Relaxed point defects in ZnCdP4 (P41)

Each is one defect in a periodic cell, named by the atoms that it adds and removes. Nearby atoms may have rearranged, and its site needn't be the most stable one. Unless it was free, the lattice is the bulk crystal's, which may come from another functional.

One Cd vacancy (Cd15P64Zn16, charge +2), relaxed in r2SCAN:
95
Lattice="10.3777 0 0 0 10.3777 0 0 0 19.0973" pbc="T T T"
Zn 9.435 4.568 0.895
Zn 4.234 4.435 0.959
Zn 9.37 9.588 0.958
Zn 4.286 9.708 0.965
P 5.99 1.016 1.207
P 0.804 6.211 1.189
P 5.952 6.195 1.154
P 0.685 0.921 1.348
P 7.551 0.01 2.328
P 0.037 2.74 2.251
P 2.355 5.189 2.323
P 7.558 5.243 2.273
P 5.113 7.902 2.326
P 10.336 7.899 2.347
P 2.392 0.048 2.363
P 5.155 2.715 2.364
P 1.47 3.639 3.613
P 6.67 3.694 3.552
P 1.481 8.838 3.586
P 6.614 8.833 3.576
Cd 3.318 1.888 3.934
Cd 8.432 1.856 3.901
Cd 3.29 7.025 3.88
Cd 8.451 7.058 3.879
Zn 0.686 4.288 5.778
Zn 5.899 4.273 5.763
Zn 0.72 9.468 5.76
Zn 5.88 9.47 5.755
P 4.192 0.797 6.008
P 9.406 0.815 5.974
P 4.195 5.982 5.976
P 9.37 5.99 5.971
P 5.174 2.385 7.112
P 10.361 2.396 7.106
P 2.48 5.155 7.13
P 7.667 5.162 7.13
P 5.163 7.57 7.095
P 10.357 7.573 7.092
P 2.475 10.341 7.148
P 7.676 10.352 7.109
P 1.52 1.464 8.379
P 6.727 1.46 8.369
P 1.516 6.649 8.368
P 6.716 6.669 8.368
Cd 3.315 3.285 8.662
Cd 8.512 3.289 8.665
Cd 3.317 8.466 8.666
Cd 8.524 8.486 8.652
Zn 0.902 0.684 10.545
Zn 6.095 0.684 10.54
Zn 6.095 5.876 10.542
Zn 0.916 5.881 10.552
P 4.381 4.182 10.758
P 9.583 4.181 10.767
P 4.392 9.358 10.767
P 9.573 9.362 10.776
P 0.042 2.468 11.914
P 5.234 2.473 11.894
P 2.8 5.163 11.889
P 7.999 5.169 11.877
P 0.049 7.666 11.935
P 5.232 7.651 11.921
P 2.807 10.357 11.876
P 7.989 10.353 11.895
P 3.727 1.534 13.124
P 8.905 1.535 13.146
P 3.723 6.714 13.15
P 8.925 6.701 13.159
Cd 7.087 3.324 13.431
Cd 1.912 3.321 13.456
Cd 1.93 8.538 13.462
Cd 7.103 8.49 13.452
Zn 9.662 0.919 15.303
Zn 4.508 0.97 15.304
Zn 4.488 6.102 15.308
Zn 9.714 6.079 15.311
P 6.225 4.427 15.522
P 6.182 9.608 15.516
P 0.991 4.314 15.58
P 1.015 9.658 15.592
P 0.063 8 16.633
P 5.137 8.075 16.626
P 7.897 0.031 16.675
P 0.104 2.723 16.709
P 5.277 2.84 16.677
P 2.768 5.152 16.721
P 7.94 5.228 16.678
P 2.648 0.196 16.755
P 3.643 3.588 17.886
P 8.885 3.674 17.872
P 8.837 8.879 17.875
P 3.585 8.998 17.927
Cd 7 7.098 18.143
Cd 7.089 1.891 18.219
Cd 1.899 7.074 18.177

One Cd vacancy (Cd15P64Zn16, charge -2), relaxed in r2SCAN:
95
Lattice="10.3777 0 0 0 10.3777 0 0 0 19.0973" pbc="T T T"
Zn 4.283 4.489 0.901
Zn 9.59 9.788 0.937
P 0.93 1.11 1.03
Zn 9.487 4.48 0.956
Zn 4.263 9.702 0.966
P 6 1.025 1.201
P 0.807 6.221 1.195
P 5.997 6.218 1.2
P 7.592 0.031 2.289
P 2.361 0.062 2.273
P 5.157 2.742 2.345
P 10.362 2.693 2.297
P 2.388 5.223 2.302
P 7.577 5.22 2.307
P 10.343 7.944 2.335
P 5.153 7.929 2.35
P 1.452 3.67 3.56
P 6.66 3.673 3.588
P 1.468 8.877 3.576
P 6.663 8.871 3.577
Cd 3.271 1.871 3.829
Cd 8.501 1.882 3.826
Cd 3.271 7.071 3.848
Cd 8.481 7.073 3.839
Zn 0.686 4.285 5.719
Zn 5.877 4.286 5.743
Zn 0.688 9.475 5.733
Zn 5.878 9.475 5.739
P 4.161 0.808 5.96
P 9.348 0.808 5.965
P 4.159 5.994 5.965
P 9.35 5.999 5.965
P 5.135 2.385 7.091
P 10.328 2.387 7.085
P 2.45 5.156 7.127
P 7.644 5.162 7.132
P 5.137 7.572 7.089
P 10.326 7.576 7.092
P 2.455 10.35 7.128
P 7.642 10.349 7.134
P 1.493 1.464 8.368
P 6.681 1.465 8.373
P 1.494 6.651 8.368
P 6.681 6.653 8.372
Cd 3.296 3.289 8.66
Cd 8.488 3.287 8.652
Cd 3.296 8.477 8.654
Cd 8.486 8.476 8.66
Zn 0.897 0.682 10.55
Zn 6.086 0.679 10.556
Zn 0.898 5.872 10.552
Zn 6.084 5.869 10.554
P 4.372 4.155 10.773
P 9.566 4.16 10.758
P 4.371 9.347 10.764
P 9.564 9.346 10.768
P 5.215 2.445 11.935
P 0.036 2.457 11.92
P 2.791 5.144 11.89
P 7.986 5.144 11.88
P 0.038 7.644 11.929
P 5.216 7.641 11.924
P 2.791 10.333 11.884
P 7.989 10.339 11.889
P 3.721 1.488 13.173
P 8.927 1.505 13.166
P 3.723 6.689 13.163
P 8.916 6.687 13.159
Cd 1.903 3.298 13.487
Cd 7.098 3.295 13.466
Cd 1.908 8.498 13.489
Cd 7.091 8.493 13.469
Zn 9.725 6.046 15.335
Zn 4.407 0.919 15.438
Zn 9.737 0.955 15.379
Zn 4.493 6.085 15.359
P 6.217 4.394 15.542
P 6.176 9.591 15.537
P 1.015 4.327 15.589
P 1.05 9.601 15.568
P 0.044 7.99 16.627
P 7.911 0.031 16.679
P 5.211 2.83 16.677
P 2.752 5.17 16.72
P 7.936 5.206 16.691
P 5.209 8.009 16.656
P 0.165 2.725 16.782
P 2.606 0.166 16.861
P 3.607 3.607 17.934
P 8.909 3.684 17.899
P 8.876 8.908 17.907
P 3.642 8.954 17.907
Cd 7.074 1.914 18.19
Cd 1.903 7.084 18.177
Cd 7.075 7.091 18.184

One Cd vacancy (Cd15P64Zn16, charge +1, atomic moments summing to 0.5 μB), loosely relaxed in r2SCAN:
95
Lattice="10.3777 0 0 0 10.3777 0 0 0 19.0973" pbc="T T T"
Zn 9.463 4.512 0.947
Zn 4.232 4.435 0.99
Zn 9.437 9.643 0.956
Zn 4.275 9.707 0.975
P 0.766 0.986 1.204
P 5.992 1.016 1.211
P 0.798 6.205 1.193
P 5.96 6.189 1.166
P 2.384 0.049 2.318
P 7.568 0.013 2.318
P -0.001 2.709 2.287
P 2.358 5.207 2.331
P 7.562 5.224 2.281
P 5.121 7.904 2.328
P 10.336 7.908 2.345
P 5.154 2.709 2.378
P 1.455 3.649 3.596
P 6.663 3.685 3.575
P 6.626 8.84 3.568
P 1.463 8.865 3.576
Cd 3.281 1.87 3.902
Cd 8.456 1.865 3.878
Cd 3.276 7.054 3.877
Cd 8.458 7.057 3.867
Zn 5.878 9.47 5.749
Zn 0.688 4.291 5.763
Zn 5.89 4.288 5.762
Zn 0.697 9.473 5.755
P 4.182 0.803 5.99
P 9.381 0.817 5.976
P 4.181 5.995 5.976
P 9.362 5.995 5.97
P 5.165 2.389 7.101
P 10.354 2.394 7.101
P 2.472 5.156 7.131
P 7.661 5.165 7.137
P 5.159 7.578 7.095
P 10.348 7.574 7.091
P 2.469 10.343 7.138
P 7.664 10.346 7.119
P 1.515 1.464 8.375
P 6.712 1.462 8.368
P 1.512 6.652 8.369
P 6.702 6.662 8.375
Cd 3.313 3.287 8.656
Cd 8.506 3.29 8.656
Cd 3.314 8.471 8.658
Cd 8.513 8.48 8.655
Zn 0.9 0.686 10.545
Zn 6.093 0.684 10.539
Zn 0.91 5.876 10.546
Zn 6.088 5.874 10.543
P 4.375 4.174 10.764
P 9.578 4.173 10.762
P 4.385 9.355 10.767
P 9.569 9.358 10.78
P 0.043 2.468 11.918
P 5.233 2.468 11.904
P 2.796 5.159 11.89
P 8 5.168 11.875
P 0.051 7.661 11.934
P 5.231 7.65 11.924
P 2.806 10.354 11.879
P 7.989 10.353 11.899
P 3.724 1.532 13.133
P 8.913 1.532 13.153
P 3.724 6.708 13.151
P 8.924 6.702 13.158
Cd 7.094 3.323 13.424
Cd 1.909 3.318 13.459
Cd 1.928 8.529 13.459
Cd 7.101 8.493 13.454
Zn 9.675 0.913 15.314
Zn 4.494 0.951 15.314
Zn 4.501 6.104 15.31
Zn 9.714 6.072 15.312
P 6.233 4.418 15.521
P 6.183 9.601 15.527
P 1.001 4.318 15.587
P 1.019 9.635 15.578
P 0.06 7.994 16.633
P 5.156 8.054 16.638
P 7.9 0.03 16.677
P 0.115 2.719 16.727
P 5.276 2.834 16.676
P 2.766 5.176 16.713
P 7.941 5.216 16.689
P 2.649 0.173 16.752
P 3.66 3.621 17.887
P 8.897 3.675 17.893
P 8.849 8.886 17.884
P 3.602 8.987 17.923
Cd 7.097 1.887 18.229
Cd 1.893 7.083 18.193
Cd 7.022 7.096 18.165

One Cd vacancy (Cd15P64Zn16, charge -1, atomic moments summing to 0.5 μB), relaxed in r2SCAN:
95
Lattice="10.3777 0 0 0 10.3777 0 0 0 19.0973" pbc="T T T"
Zn 9.559 9.771 0.944
P 0.893 1.109 1.037
Zn 4.27 4.465 0.96
Zn 9.481 4.488 0.969
Zn 4.265 9.711 0.982
P 6.001 1.024 1.214
P 0.799 6.221 1.198
P 5.988 6.207 1.196
P 7.59 0.027 2.304
P 2.355 0.069 2.264
P 10.356 2.69 2.303
P 2.372 5.216 2.313
P 7.575 5.22 2.306
P 5.141 7.921 2.343
P 10.337 7.943 2.336
P 5.155 2.726 2.372
P 1.445 3.662 3.573
P 6.662 3.674 3.591
P 1.464 8.886 3.567
P 6.651 8.862 3.573
Cd 3.26 1.862 3.849
Cd 8.492 1.88 3.847
Cd 8.479 7.072 3.849
Cd 3.265 7.071 3.855
Zn 0.688 4.286 5.738
Zn 0.691 9.475 5.737
Zn 5.879 9.473 5.744
Zn 5.877 4.285 5.75
P 4.166 0.806 5.966
P 9.354 0.807 5.971
P 4.165 5.997 5.966
P 9.351 5.997 5.968
P 5.14 2.385 7.093
P 10.332 2.387 7.091
P 2.458 5.161 7.13
P 7.645 5.163 7.133
P 5.141 7.576 7.092
P 10.33 7.576 7.09
P 2.458 10.35 7.13
P 7.647 10.348 7.134
P 1.498 1.465 8.369
P 6.686 1.466 8.372
P 1.497 6.655 8.369
P 6.685 6.657 8.372
Cd 3.299 3.289 8.657
Cd 8.49 3.288 8.651
Cd 3.299 8.478 8.653
Cd 8.492 8.477 8.659
Zn 0.898 0.683 10.546
Zn 6.088 0.682 10.55
Zn 0.902 5.873 10.549
Zn 6.086 5.873 10.548
P 4.372 4.164 10.768
P 9.569 4.163 10.757
P 4.377 9.348 10.764
P 9.568 9.347 10.773
P 0.037 2.46 11.917
P 5.219 2.455 11.921
P 2.791 5.147 11.893
P 7.991 5.15 11.877
P 0.043 7.647 11.935
P 5.217 7.641 11.928
P 2.796 10.337 11.879
P 7.989 10.34 11.892
P 3.72 1.503 13.152
P 8.916 1.515 13.156
P 3.721 6.691 13.166
P 8.921 6.685 13.162
Cd 7.093 3.305 13.448
Cd 1.903 3.299 13.474
Cd 1.917 8.509 13.475
Cd 7.097 8.485 13.457
Zn 9.694 0.91 15.343
Zn 9.728 6.05 15.33
Zn 4.46 0.924 15.371
Zn 4.497 6.089 15.351
P 6.234 4.404 15.538
P 6.183 9.584 15.528
P 1.014 4.307 15.594
P 1.041 9.614 15.57
P 0.054 7.993 16.631
P 7.901 0.023 16.684
P 0.117 2.71 16.736
P 5.251 2.822 16.674
P 2.761 5.164 16.737
P 7.944 5.213 16.696
P 5.183 8.03 16.656
P 2.646 0.174 16.795
P 3.663 3.618 17.924
P 8.905 3.677 17.902
P 8.87 8.902 17.905
P 3.625 8.975 17.92
Cd 7.089 1.898 18.216
Cd 1.898 7.088 18.192
Cd 7.056 7.097 18.185

One Zn vacancy (Cd16P64Zn15, charge +2, atomic moments summing to 1 μB), relaxed in r2SCAN:
95
Lattice="10.3777 0 0 0 10.3777 0 0 0 19.0973" pbc="T T T"
Zn 9.453 4.501 1.001
Zn 4.248 9.7 0.966
Zn 9.488 9.696 1.002
P 0.796 1.028 1.237
P 0.793 6.174 1.221
P 5.917 6.16 1.228
P 5.962 1.009 1.297
P 2.388 0.038 2.332
P 5.141 2.769 2.3
P 2.393 5.213 2.307
P 7.544 5.216 2.336
P 5.228 7.928 2.284
P 7.6 0.016 2.358
P 10.323 2.743 2.377
P 10.356 7.92 2.357
P 6.642 3.643 3.606
P 1.475 3.698 3.574
P 6.687 8.847 3.622
P 1.479 8.861 3.59
Cd 3.266 1.885 3.898
Cd 8.478 1.883 3.917
Cd 8.504 7.046 3.885
Cd 3.308 7.069 3.863
Zn 0.708 4.275 5.79
Zn 5.893 4.285 5.761
Zn 0.696 9.473 5.753
Zn 5.898 9.472 5.772
P 4.216 0.814 5.977
P 9.377 0.801 5.995
P 4.206 5.997 5.977
P 9.384 5.983 5.981
P 5.179 2.397 7.106
P 10.361 2.377 7.112
P 2.492 5.174 7.127
P 7.668 5.157 7.131
P 5.178 7.581 7.102
P 10.357 7.569 7.091
P 7.669 10.341 7.144
P 2.488 10.362 7.109
P 1.54 1.467 8.372
P 6.719 1.468 8.374
P 1.532 6.669 8.367
P 6.714 6.651 8.373
Cd 3.33 8.485 8.647
Cd 3.328 3.291 8.658
Cd 8.51 3.291 8.661
Cd 8.512 8.466 8.659
Zn 0.906 0.689 10.543
Zn 6.1 0.685 10.533
Zn 0.908 5.878 10.543
Zn 6.09 5.873 10.534
P 4.379 4.178 10.769
P 9.577 4.176 10.761
P 4.38 9.379 10.755
P 9.577 9.361 10.763
P 0.038 2.466 11.913
P 5.231 2.463 11.899
P 2.796 5.165 11.885
P 7.994 5.167 11.871
P 0.036 7.657 11.916
P 5.223 7.663 11.888
P 2.796 10.356 11.879
P 7.994 10.352 11.878
P 3.726 1.527 13.139
P 3.723 6.727 13.13
P 8.905 6.712 13.148
P 8.914 1.514 13.151
Cd 1.904 3.318 13.45
Cd 7.109 3.312 13.416
Cd 1.904 8.514 13.445
Cd 7.092 8.507 13.423
Zn 4.489 0.854 15.277
Zn 9.669 0.904 15.323
Zn 4.507 6.103 15.266
Zn 9.658 6.107 15.318
P 0.963 4.389 15.536
P 6.204 4.397 15.505
P 6.208 9.567 15.544
P 0.991 9.568 15.552
P 5.222 2.817 16.623
P 2.728 5.222 16.617
P 5.198 7.992 16.636
P 2.704 0.031 16.691
P 7.897 0.024 16.714
P 0.004 2.8 16.667
P 7.889 5.212 16.701
P 0.02 7.983 16.673
P 3.629 3.68 17.804
P 8.832 3.714 17.941
P 3.655 8.899 17.916
P 8.851 8.904 17.952
Cd 1.843 1.893 18.225
Cd 7.022 1.89 18.236
Cd 1.877 7.051 18.216
Cd 7.024 7.089 18.205

One Zn vacancy (Cd16P64Zn15, charge +4), relaxed in r2SCAN:
95
Lattice="10.3777 0 0 0 10.3777 0 0 0 19.0973" pbc="T T T"
Zn 4.227 9.707 0.947
Zn 9.44 4.503 1.003
Zn 9.483 9.701 1.003
P 0.791 1.025 1.24
P 0.802 6.145 1.229
P 5.945 0.995 1.329
P 5.844 6.073 1.258
P 5.266 7.925 2.237
P 2.393 0.057 2.329
P 5.157 2.79 2.293
P 2.407 5.251 2.348
P 0.013 7.928 2.349
P 7.601 0.013 2.37
P 10.339 2.76 2.373
P 7.536 5.216 2.355
P 1.526 3.682 3.546
P 6.679 3.614 3.606
P 6.708 8.817 3.612
P 1.507 8.871 3.579
Cd 3.314 1.87 3.912
Cd 8.517 1.861 3.931
Cd 8.543 7.036 3.893
Cd 3.356 7.114 3.91
Zn 0.756 4.251 5.808
Zn 5.942 4.272 5.767
Zn 5.928 9.45 5.772
Zn 0.725 9.452 5.761
P 4.257 0.8 5.983
P 9.408 0.777 6.002
P 4.251 5.978 5.994
P 9.417 5.959 5.984
P 0.005 2.359 7.112
P 5.212 2.392 7.105
P 2.529 5.169 7.13
P 7.701 5.15 7.143
P 0.011 7.549 7.087
P 5.203 7.575 7.116
P 7.694 10.33 7.145
P 2.519 10.352 7.098
P 1.574 1.457 8.361
P 6.747 1.461 8.375
P 6.746 6.648 8.38
P 1.562 6.658 8.371
Cd 3.36 3.275 8.664
Cd 8.532 3.279 8.67
Cd 3.346 8.479 8.653
Cd 8.542 8.457 8.66
Zn 0.925 0.693 10.538
Zn 6.092 0.698 10.53
Zn 0.912 5.874 10.54
Zn 6.094 5.879 10.533
P 4.379 4.195 10.769
P 9.578 4.186 10.776
P 4.376 9.398 10.752
P 9.585 9.383 10.772
P 0.031 2.468 11.907
P 5.222 2.478 11.899
P 2.791 5.17 11.888
P 7.989 5.186 11.885
P 0.023 7.665 11.905
P 5.217 7.675 11.871
P 2.793 10.367 11.882
P 7.981 10.367 11.882
P 3.716 1.541 13.136
P 8.893 1.528 13.146
P 8.889 6.739 13.147
P 3.707 6.75 13.106
Cd 7.091 3.331 13.419
Cd 1.892 8.526 13.445
Cd 7.065 8.525 13.418
Cd 1.896 3.331 13.454
Zn 4.5 6.155 15.233
Zn 4.476 0.845 15.251
Zn 9.618 0.907 15.318
Zn 9.613 6.148 15.32
P 0.892 4.41 15.522
P 6.164 4.424 15.508
P 0.94 9.571 15.548
P 6.199 9.576 15.558
P 5.214 2.836 16.641
P 2.708 5.204 16.551
P 5.172 8.007 16.639
P 2.672 0.024 16.663
P 7.873 0.025 16.736
P 10.32 2.811 16.652
P 7.844 5.22 16.709
P 10.366 7.985 16.685
P 3.538 3.631 17.719
P 3.615 8.9 17.907
P 8.793 3.725 17.95
P 8.815 8.893 17.974
Cd 1.76 1.861 18.192
Cd 1.86 7.04 18.199
Cd 6.969 7.093 18.235
Cd 7.006 1.89 18.267

One Zn vacancy (Cd16P64Zn15, charge -2), loosely relaxed in r2SCAN:
95
Lattice="10.3777 0 0 0 10.3777 0 0 0 19.0973" pbc="T T T"
Zn 9.457 4.519 1.018
Zn 4.313 9.696 1.013
Zn 9.486 9.719 0.998
P 0.83 1.042 1.211
P 5.996 1.036 1.249
P 0.794 6.206 1.245
P 5.964 6.21 1.206
P 2.398 5.135 2.231
P 2.394 0.033 2.335
P 7.595 0.037 2.335
P 5.116 2.791 2.261
P 7.552 5.251 2.326
P 10.333 2.725 2.379
P 5.194 7.922 2.362
P 10.331 7.944 2.361
P 1.447 3.697 3.606
P 6.617 3.652 3.552
P 1.476 8.848 3.596
P 6.675 8.882 3.613
Cd 3.328 1.931 3.822
Cd 3.286 6.982 3.757
Cd 8.446 1.901 3.874
Cd 8.469 7.07 3.864
Zn 0.676 4.284 5.748
Zn 5.87 4.289 5.696
Zn 0.69 9.473 5.742
Zn 5.874 9.488 5.747
P 4.16 0.818 5.962
P 9.348 0.806 5.98
P 4.149 5.996 5.951
P 9.351 5.997 5.98
P 5.142 2.393 7.086
P 10.324 2.383 7.103
P 2.452 5.162 7.132
P 7.632 5.158 7.121
P 5.131 7.57 7.075
P 10.327 7.574 7.104
P 2.457 10.354 7.129
P 7.641 10.35 7.145
P 1.5 1.467 8.372
P 6.681 1.473 8.374
P 1.501 6.657 8.377
P 6.676 6.653 8.36
Cd 3.302 3.291 8.642
Cd 8.479 3.294 8.643
Cd 3.303 8.478 8.636
Cd 8.478 8.471 8.652
Zn 0.897 0.678 10.531
Zn 6.089 0.681 10.54
Zn 0.9 5.872 10.542
Zn 6.084 5.868 10.528
P 4.378 9.347 10.75
P 4.373 4.155 10.762
P 9.568 4.157 10.751
P 9.563 9.344 10.762
P 0.032 2.448 11.908
P 5.221 2.448 11.918
P 2.798 5.147 11.882
P 7.988 5.144 11.865
P 0.033 7.641 11.924
P 5.221 7.64 11.908
P 2.795 10.328 11.867
P 7.988 10.334 11.884
P 3.718 1.494 13.146
P 8.908 6.687 13.149
P 8.92 1.502 13.157
P 3.731 6.694 13.153
Cd 1.901 3.296 13.448
Cd 7.102 3.302 13.445
Cd 7.089 8.485 13.45
Cd 1.91 8.492 13.458
Zn 4.501 0.901 15.329
Zn 4.5 6.088 15.342
Zn 9.687 6.086 15.335
Zn 9.691 0.905 15.352
P 0.995 4.373 15.523
P 6.222 4.386 15.522
P 6.2 9.561 15.539
P 1.034 9.582 15.552
P 5.206 2.807 16.618
P 2.735 0.041 16.728
P 7.906 0.029 16.695
P 0.064 2.787 16.678
P 2.731 5.187 16.667
P 7.919 5.22 16.704
P 0.056 7.99 16.655
P 5.246 7.976 16.673
P 8.87 3.711 17.931
P 3.686 8.896 17.938
P 8.891 8.92 17.918
P 3.791 3.828 17.967
Cd 7.024 1.909 18.221
Cd 1.897 7.029 18.23
Cd 2.004 2.018 18.267
Cd 7.104 7.096 18.286

One Zn vacancy (Cd16P64Zn15, charge +3, atomic moments summing to 0.5 μB), loosely relaxed in r2SCAN:
95
Lattice="10.3777 0 0 0 10.3777 0 0 0 19.0973" pbc="T T T"
Zn 9.443 4.502 1.006
Zn 4.235 9.699 0.974
Zn 9.485 9.695 1.011
P 0.792 1.022 1.244
P 5.903 6.144 1.244
P 0.796 6.162 1.219
P 5.95 1.002 1.324
P 2.388 0.039 2.341
P 5.142 2.774 2.315
P 2.403 5.221 2.318
P 7.543 5.21 2.343
P 5.242 7.933 2.283
P 7.609 0.022 2.372
P 10.331 2.747 2.374
P 10.368 7.91 2.352
P 6.655 3.633 3.614
P 1.5 3.691 3.559
P 6.712 8.84 3.619
P 1.488 8.854 3.59
Cd 3.28 1.875 3.917
Cd 8.5 1.882 3.93
Cd 8.523 7.033 3.889
Cd 3.326 7.078 3.879
Zn 0.74 4.257 5.793
Zn 5.927 4.284 5.767
Zn 0.715 9.467 5.757
Zn 5.93 9.466 5.773
P 4.251 0.806 5.982
P 9.397 0.793 6.003
P 4.237 5.99 5.984
P 9.409 5.969 5.983
P 0.002 2.373 7.115
P 5.205 2.397 7.106
P 2.518 5.171 7.122
P 7.694 5.154 7.141
P 0.001 7.559 7.087
P 5.2 7.582 7.105
P 2.509 10.363 7.102
P 7.69 10.343 7.152
P 1.56 1.461 8.371
P 6.741 1.471 8.381
P 1.555 6.662 8.364
P 6.737 6.65 8.376
Cd 3.345 8.484 8.641
Cd 3.348 3.279 8.655
Cd 8.532 3.285 8.665
Cd 8.534 8.46 8.657
Zn 0.919 0.689 10.537
Zn 6.092 0.693 10.532
Zn 0.914 5.875 10.536
Zn 6.09 5.874 10.53
P 4.376 9.389 10.75
P 4.378 4.184 10.763
P 9.58 4.183 10.773
P 9.582 9.373 10.769
P 0.035 2.465 11.909
P 5.228 2.473 11.899
P 2.795 5.164 11.884
P 7.989 5.176 11.883
P 0.027 7.66 11.908
P 5.219 7.669 11.876
P 2.794 10.359 11.877
P 7.986 10.359 11.881
P 3.722 1.533 13.132
P 8.901 1.521 13.146
P 3.71 6.742 13.109
P 8.897 6.727 13.148
Cd 7.095 3.319 13.42
Cd 1.896 8.524 13.444
Cd 7.073 8.516 13.418
Cd 1.901 3.324 13.453
Zn 4.507 6.143 15.238
Zn 4.482 0.844 15.254
Zn 9.633 0.902 15.318
Zn 9.616 6.126 15.32
P 0.911 4.399 15.526
P 6.176 4.414 15.501
P 0.959 9.568 15.549
P 6.206 9.573 15.554
P 5.222 2.839 16.644
P 2.716 5.212 16.563
P 5.185 8.004 16.639
P 2.69 0.024 16.673
P 7.882 0.027 16.732
P 10.334 2.804 16.651
P 7.856 5.22 16.704
P 10.374 7.982 16.675
P 3.547 3.634 17.727
P 8.807 3.727 17.945
P 3.632 8.901 17.916
P 8.833 8.902 17.967
Cd 1.769 1.855 18.201
Cd 1.862 7.046 18.205
Cd 6.998 7.095 18.223
Cd 7.019 1.893 18.271

One Zn vacancy (Cd16P64Zn15, charge +1, atomic moments summing to 1.6 μB), loosely relaxed in r2SCAN:
95
Lattice="10.3777 0 0 0 10.3777 0 0 0 19.0973" pbc="T T T"
Zn 9.469 4.502 1.005
Zn 4.265 9.699 0.973
Zn 9.488 9.693 1.004
P 0.801 1.027 1.233
P 0.802 6.183 1.22
P 5.944 6.179 1.222
P 5.977 1.009 1.286
P 2.392 0.038 2.33
P 5.148 2.753 2.313
P 2.409 5.192 2.27
P 7.556 5.22 2.335
P 5.225 7.925 2.297
P 7.599 0.016 2.353
P 10.329 2.737 2.382
P 10.358 7.923 2.364
P 6.647 3.647 3.604
P 1.464 3.719 3.581
P 1.482 8.863 3.595
P 6.681 8.85 3.622
Cd 3.298 7.042 3.837
Cd 3.239 1.9 3.901
Cd 8.478 1.88 3.908
Cd 8.501 7.051 3.884
Zn 0.704 4.285 5.782
Zn 5.88 4.29 5.759
Zn 0.694 9.474 5.756
Zn 5.889 9.476 5.77
P 4.206 0.822 5.97
P 9.37 0.803 5.993
P 4.187 6.001 5.97
P 9.376 5.989 5.984
P 5.172 2.398 7.105
P 10.352 2.384 7.106
P 2.481 5.17 7.133
P 7.66 5.157 7.13
P 5.165 7.579 7.093
P 10.349 7.575 7.096
P 7.662 10.34 7.143
P 2.482 10.361 7.108
P 1.528 1.465 8.366
P 6.711 1.467 8.375
P 1.52 6.664 8.371
P 6.702 6.652 8.37
Cd 3.319 8.485 8.643
Cd 3.319 3.292 8.657
Cd 8.503 3.291 8.659
Cd 8.503 8.467 8.66
Zn 0.903 0.686 10.54
Zn 6.093 0.682 10.538
Zn 0.904 5.874 10.543
Zn 6.086 5.873 10.536
P 4.377 4.169 10.766
P 9.572 4.17 10.764
P 4.376 9.367 10.754
P 9.571 9.356 10.765
P 0.04 2.462 11.916
P 5.229 2.46 11.908
P 2.797 5.16 11.883
P 7.99 5.163 11.873
P 0.039 7.653 11.919
P 5.226 7.659 11.9
P 7.991 10.347 11.882
P 2.797 10.351 11.877
P 3.725 1.52 13.144
P 8.914 1.514 13.15
P 3.722 6.721 13.132
P 8.909 6.709 13.146
Cd 1.906 3.315 13.445
Cd 7.105 3.311 13.417
Cd 1.905 8.511 13.442
Cd 7.091 8.503 13.429
Zn 4.492 0.868 15.292
Zn 9.673 0.903 15.322
Zn 4.503 6.101 15.276
Zn 9.665 6.1 15.314
P 0.975 4.382 15.537
P 6.205 4.398 15.504
P 1 9.571 15.549
P 6.213 9.57 15.549
P 5.227 2.822 16.63
P 2.729 5.222 16.63
P 5.201 7.994 16.638
P 2.71 0.035 16.695
P 7.905 0.029 16.717
P 0.012 2.795 16.664
P 7.897 5.209 16.696
P 0.027 7.982 16.662
P 3.642 3.694 17.83
P 8.847 3.718 17.941
P 3.659 8.903 17.92
P 8.865 8.906 17.947
Cd 1.854 1.9 18.227
Cd 7.033 1.901 18.235
Cd 1.877 7.058 18.215
Cd 7.039 7.092 18.197
